Relaxed structures from a DFT study of C on O's site next to interstitial H in HfO2 (P21/c); at a 4-fold site of O

They can include metastable forms, forms that only their symmetry keeps from distorting, and reference structures, such as a clean host or a free molecule. Many lattices were held, and may come from another functional. Learned potentials proposed many of the starting structures, and made any amorphous part.

A supercell with the defect (1 C, 1 H, 32 Hf and 63 O atoms, charge -1), relaxed in r2SCAN:
97
Lattice="1.7293 0 -10.4475 9.3624 0 5.2101 -5.1136 -10.3633 0.0068" pbc="T T T"
O -1.331 -8.609 -9.603
Hf 0.41 -2.373 -9.37
Hf -2.496 -10.156 -8.923
O -0.768 -6.045 -8.652
O 4.362 -0.841 -8.671
O 1.041 -3.864 -7.958
O 1.044 -9.031 -7.94
O 1.56 -1.355 -7.812
O 1.543 -6.53 -7.73
O -1.768 -9.531 -6.998
O 3.363 -4.377 -7.038
Hf -0.029 -5.416 -6.753
Hf 5.089 -5.407 -6.761
Hf 5.089 -0.228 -6.756
Hf 2.182 -7.998 -6.305
Hf 2.156 -2.838 -6.34
Hf 7.294 -2.812 -6.317
O 3.947 -1.78 -6.081
O -1.194 -6.922 -6.036
O 3.921 -6.931 -6.044
H 2.11 -0.716 -5.542
O 0.613 -9.121 -5.327
O 5.731 -9.113 -5.327
O 0.614 -3.978 -5.345
O 5.742 -3.94 -5.345
C 1.2 -1.213 -5.156
O 1.118 -6.462 -5.112
O 6.221 -6.443 -5.116
O 6.221 -1.262 -5.119
O -2.191 -8.619 -4.395
O 2.928 -8.648 -4.41
O 2.976 -3.524 -4.447
O 8.044 -3.463 -4.426
Hf -0.382 -2.311 -4.186
Hf -0.46 -7.561 -4.131
Hf 4.651 -7.563 -4.139
Hf 4.634 -2.375 -4.149
Hf 1.748 -10.157 -3.686
Hf 1.757 -4.965 -3.708
Hf 6.867 -4.962 -3.708
Hf -3.386 -10.11 -3.633
O 3.475 -6.067 -3.417
O -1.622 -6.036 -3.426
O 8.579 -0.88 -3.44
O 3.498 -0.846 -3.413
O 0.174 -9.023 -2.715
O 5.308 -9.029 -2.73
O 0.207 -3.828 -2.734
O 5.299 -3.848 -2.735
O 0.679 -6.515 -2.501
O 5.792 -6.52 -2.509
O 0.663 -1.313 -2.451
O 5.794 -1.339 -2.507
O 2.475 -9.494 -1.794
O 2.505 -4.31 -1.812
O 7.611 -4.326 -1.816
O -2.618 -9.503 -1.723
Hf -0.885 -5.39 -1.533
Hf 4.225 -5.392 -1.533
Hf 4.228 -0.22 -1.523
Hf 9.347 -0.214 -1.546
Hf 1.326 -7.985 -1.082
Hf 6.43 -7.989 -1.09
Hf 1.319 -2.802 -1.098
Hf 6.445 -2.809 -1.088
O -2.062 -6.901 -0.811
O 3.037 -6.883 -0.809
O 3.054 -1.738 -0.82
O 8.112 -1.696 -0.832
O -0.242 -9.101 -0.102
O 4.839 -9.008 -0.128
O -0.245 -3.922 -0.121
O 4.856 -3.912 -0.116
O 0.244 -6.43 0.108
O 5.372 -6.402 0.095
O 0.245 -1.254 0.095
O 5.354 -1.248 0.107
O 2.064 -8.618 0.822
O 7.196 -3.455 0.785
O 2.057 -3.443 0.814
Hf -1.32 -7.557 1.088
Hf 3.806 -7.545 1.075
Hf 3.791 -2.372 1.079
Hf 0.903 -10.146 1.527
Hf 0.901 -4.969 1.52
Hf 6.023 -4.937 1.507
O 2.629 -6.035 1.781
O 7.728 -0.858 1.798
O 4.412 -9.004 2.527
O 4.438 -3.844 2.494
O 4.941 -6.513 2.713
O 4.929 -1.339 2.714
O 1.616 -9.509 3.429
O 6.753 -4.311 3.411
Hf 8.461 -0.222 3.695
Hf 5.567 -7.978 4.148
O 7.285 -1.727 4.407

A supercell with the defect (1 C, 1 H, 32 Hf and 63 O atoms, charge -1), relaxed in HSE06:
97
Lattice="1.7293 0 -10.4475 9.3624 0 5.2101 -5.1136 -10.3633 0.0068" pbc="T T T"
O -1.321 -8.625 -9.618
Hf 0.406 -2.372 -9.37
Hf -2.493 -10.157 -8.921
O 4.351 -0.859 -8.654
O -0.78 -6.063 -8.633
O 1.053 -3.866 -7.965
O 1.056 -9.034 -7.947
O 1.55 -1.354 -7.809
O 1.532 -6.529 -7.721
O 3.377 -4.356 -7.06
O -1.76 -9.518 -7.011
Hf -0.034 -5.417 -6.753
Hf 5.085 -5.409 -6.762
Hf 5.084 -0.23 -6.756
Hf 2.186 -7.999 -6.304
Hf 2.157 -2.84 -6.339
Hf 7.299 -2.813 -6.317
O 3.938 -1.766 -6.065
O -1.207 -6.904 -6.016
O 3.909 -6.912 -6.023
H 2.108 -0.723 -5.54
O 0.626 -3.979 -5.354
O 5.755 -3.94 -5.354
O 0.623 -9.12 -5.335
O 5.741 -9.112 -5.333
C 1.193 -1.213 -5.154
O 1.107 -6.466 -5.103
O 6.21 -6.446 -5.107
O 6.21 -1.265 -5.11
O 2.985 -3.54 -4.466
O 2.94 -8.666 -4.428
O -2.183 -8.635 -4.41
O 8.057 -3.482 -4.446
Hf 4.628 -2.375 -4.15
Hf -0.385 -2.308 -4.186
Hf -0.465 -7.56 -4.13
Hf 4.647 -7.562 -4.137
Hf 1.752 -10.157 -3.685
Hf 1.761 -4.964 -3.709
Hf 6.872 -4.961 -3.71
Hf -3.383 -10.111 -3.633
O -1.633 -6.053 -3.407
O 3.464 -6.084 -3.399
O 3.487 -0.862 -3.397
O 8.567 -0.899 -3.421
O 0.184 -9.025 -2.723
O 5.317 -9.031 -2.737
O 5.31 -3.85 -2.745
O 0.22 -3.829 -2.742
O 0.668 -6.513 -2.492
O 5.781 -6.519 -2.501
O 5.784 -1.336 -2.498
O 0.655 -1.311 -2.445
O 2.486 -9.475 -1.813
O 2.518 -4.292 -1.832
O 7.623 -4.307 -1.835
O -2.607 -9.485 -1.74
Hf -0.89 -5.391 -1.532
Hf 4.221 -5.392 -1.533
Hf 4.224 -0.221 -1.523
Hf 9.344 -0.216 -1.546
Hf 1.331 -7.985 -1.082
Hf 6.433 -7.99 -1.089
Hf 1.324 -2.803 -1.1
Hf 6.451 -2.808 -1.088
O -2.073 -6.883 -0.791
O 3.026 -6.864 -0.791
O 3.044 -1.72 -0.803
O 8.101 -1.678 -0.812
O -0.231 -9.098 -0.109
O 4.847 -9.002 -0.135
O -0.233 -3.92 -0.129
O 4.867 -3.908 -0.125
O 0.232 -6.431 0.117
O 5.36 -6.4 0.103
O 0.235 -1.255 0.101
O 5.343 -1.248 0.116
O 2.075 -8.635 0.803
O 2.07 -3.462 0.792
O 7.207 -3.472 0.766
Hf -1.324 -7.557 1.089
Hf 3.803 -7.545 1.074
Hf 3.787 -2.371 1.078
Hf 0.908 -10.144 1.527
Hf 0.906 -4.968 1.52
Hf 6.029 -4.935 1.506
O 2.616 -6.056 1.801
O 7.721 -0.871 1.814
O 4.423 -9.005 2.521
O 4.45 -3.846 2.484
O 4.93 -6.512 2.722
O 4.919 -1.338 2.723
O 1.629 -9.49 3.411
O 6.764 -4.293 3.393
Hf 8.458 -0.222 3.695
Hf 5.571 -7.978 4.15
O 7.274 -1.708 4.425

A supercell with the defect (1 C, 1 H, 32 Hf and 63 O atoms, charge -1), relaxed in PBEsol:
97
Lattice="1.7293 0 -10.4475 9.3624 0 5.2101 -5.1136 -10.3633 0.0068" pbc="T T T"
O -1.33 -8.609 -9.603
Hf 0.411 -2.369 -9.37
Hf -2.499 -10.151 -8.922
O -0.771 -6.046 -8.65
O 4.358 -0.842 -8.668
O 1.04 -3.864 -7.957
O 1.044 -9.031 -7.938
O 1.558 -1.356 -7.811
O 1.543 -6.531 -7.732
O -1.769 -9.535 -6.996
O 3.365 -4.376 -7.039
Hf -0.028 -5.421 -6.753
Hf 5.091 -5.412 -6.761
Hf 5.091 -0.233 -6.755
Hf 2.179 -8.002 -6.306
Hf 2.151 -2.844 -6.339
Hf 7.291 -2.817 -6.318
O 3.939 -1.777 -6.077
O -1.197 -6.923 -6.035
O 3.919 -6.932 -6.042
H 2.132 -0.716 -5.551
O 0.613 -9.122 -5.325
O 5.73 -9.114 -5.324
O 0.613 -3.977 -5.344
O 5.741 -3.941 -5.344
C 1.206 -1.214 -5.154
O 1.117 -6.46 -5.115
O 6.22 -6.442 -5.117
O 6.219 -1.262 -5.121
O -2.189 -8.619 -4.397
O 2.929 -8.647 -4.412
O 2.978 -3.524 -4.448
O 8.045 -3.464 -4.428
Hf -0.376 -2.304 -4.186
Hf -0.458 -7.555 -4.131
Hf 4.653 -7.558 -4.138
Hf 4.635 -2.369 -4.148
Hf 1.745 -10.152 -3.686
Hf 1.755 -4.96 -3.708
Hf 6.864 -4.958 -3.709
Hf -3.39 -10.104 -3.635
O 3.473 -6.067 -3.415
O -1.624 -6.036 -3.425
O 8.576 -0.881 -3.439
O 3.495 -0.843 -3.413
O 0.175 -9.022 -2.713
O 5.307 -9.028 -2.727
O 0.209 -3.827 -2.732
O 5.3 -3.847 -2.733
O 0.679 -6.517 -2.503
O 5.792 -6.521 -2.511
O 0.663 -1.314 -2.454
O 5.793 -1.34 -2.509
O 2.478 -9.495 -1.795
O 2.508 -4.31 -1.813
O 7.614 -4.325 -1.818
O -2.616 -9.503 -1.724
Hf -0.882 -5.395 -1.533
Hf 4.228 -5.397 -1.533
Hf 4.229 -0.224 -1.523
Hf 9.35 -0.22 -1.546
Hf 1.325 -7.99 -1.082
Hf 6.427 -7.994 -1.09
Hf 1.317 -2.807 -1.099
Hf 6.444 -2.813 -1.088
O -2.064 -6.9 -0.809
O 3.036 -6.884 -0.808
O 3.052 -1.737 -0.819
O 8.111 -1.692 -0.829
O -0.241 -9.101 -0.1
O 4.84 -9.014 -0.124
O -0.244 -3.923 -0.119
O 4.856 -3.912 -0.114
O 0.243 -6.428 0.106
O 5.372 -6.402 0.093
O 0.244 -1.253 0.094
O 5.353 -1.247 0.105
O 2.065 -8.617 0.821
O 7.199 -3.455 0.783
O 2.059 -3.442 0.812
Hf -1.318 -7.553 1.088
Hf 3.809 -7.54 1.076
Hf 3.793 -2.367 1.079
Hf 0.902 -10.141 1.526
Hf 0.898 -4.964 1.519
Hf 6.022 -4.931 1.506
O 2.626 -6.035 1.782
O 7.728 -0.855 1.798
O 4.41 -9.001 2.531
O 4.438 -3.843 2.495
O 4.941 -6.514 2.711
O 4.928 -1.34 2.712
O 1.618 -9.509 3.428
O 6.756 -4.31 3.409
Hf 8.463 -0.227 3.695
Hf 5.564 -7.983 4.149
O 7.282 -1.727 4.408

A supercell with the defect (1 C, 1 H, 32 Hf and 63 O atoms, charge -1), relaxed in RPBE:
97
Lattice="1.7293 0 -10.4475 9.3624 0 5.2101 -5.1136 -10.3633 0.0068" pbc="T T T"
O -1.356 -8.571 -9.568
Hf 0.412 -2.373 -9.371
Hf -2.498 -10.153 -8.923
O -0.745 -6.007 -8.689
O 4.385 -0.803 -8.707
O 1.029 -9.026 -7.93
O 1.023 -3.859 -7.949
O 1.576 -1.36 -7.817
O 1.558 -6.534 -7.742
O -1.787 -9.563 -6.966
O 3.334 -4.419 -6.998
Hf -0.026 -5.415 -6.755
Hf 5.093 -5.406 -6.762
Hf 5.093 -0.227 -6.757
Hf 2.18 -7.997 -6.305
Hf 2.154 -2.836 -6.341
Hf 7.289 -2.812 -6.315
O -1.17 -6.96 -6.073
O 3.947 -6.971 -6.082
O 3.966 -1.812 -6.116
H 2.131 -0.71 -5.553
O 0.599 -9.124 -5.316
O 5.715 -9.118 -5.318
O 0.597 -3.976 -5.335
O 5.724 -3.943 -5.334
C 1.217 -1.21 -5.162
O 1.133 -6.453 -5.124
O 6.235 -6.436 -5.127
O 6.235 -1.256 -5.129
O -2.211 -8.586 -4.362
O 2.904 -8.609 -4.374
O 2.955 -3.489 -4.411
O 8.018 -3.425 -4.389
Hf -0.37 -2.308 -4.191
Hf -0.455 -7.561 -4.133
Hf 4.656 -7.562 -4.14
Hf 4.637 -2.371 -4.149
Hf 1.745 -10.156 -3.684
Hf 1.752 -4.964 -3.707
Hf 6.862 -4.961 -3.706
Hf -3.394 -10.111 -3.635
O -1.598 -6.001 -3.462
O 3.498 -6.032 -3.451
O 8.605 -0.84 -3.479
O 3.516 -0.812 -3.445
O 0.159 -9.018 -2.704
O 5.294 -9.024 -2.72
O 0.192 -3.824 -2.725
O 5.283 -3.842 -2.722
O 0.696 -6.522 -2.512
O 5.808 -6.525 -2.52
O 0.678 -1.319 -2.464
O 5.808 -1.344 -2.517
O 2.452 -9.533 -1.755
O 7.587 -4.363 -1.78
O 2.48 -4.349 -1.774
O -2.645 -9.542 -1.686
Hf -0.88 -5.391 -1.536
Hf 4.229 -5.394 -1.534
Hf 4.229 -0.221 -1.524
Hf 9.353 -0.215 -1.544
Hf 1.322 -7.987 -1.08
Hf 6.427 -7.989 -1.089
Hf 1.315 -2.804 -1.095
Hf 6.441 -2.81 -1.084
O 3.077 -1.776 -0.854
O 8.14 -1.733 -0.871
O -2.038 -6.939 -0.848
O 3.061 -6.922 -0.845
O -0.257 -9.106 -0.091
O 4.827 -9.021 -0.115
O -0.26 -3.928 -0.11
O 4.84 -3.919 -0.103
O 0.258 -6.425 0.097
O 5.389 -6.401 0.085
O 0.259 -1.249 0.086
O 5.369 -1.245 0.097
O 7.176 -3.418 0.82
O 2.039 -8.58 0.861
O 2.03 -3.403 0.854
Hf -1.317 -7.557 1.086
Hf 3.808 -7.543 1.076
Hf 3.793 -2.372 1.079
Hf 0.899 -10.146 1.528
Hf 0.895 -4.969 1.521
Hf 6.021 -4.935 1.508
O 2.654 -5.992 1.743
O 7.75 -0.823 1.762
O 4.393 -8.999 2.537
O 4.422 -3.84 2.506
O 4.957 -6.518 2.702
O 4.943 -1.344 2.704
O 6.729 -4.348 3.447
O 1.59 -9.549 3.467
Hf 8.463 -0.223 3.693
Hf 5.564 -7.978 4.148
O 7.309 -1.766 4.37
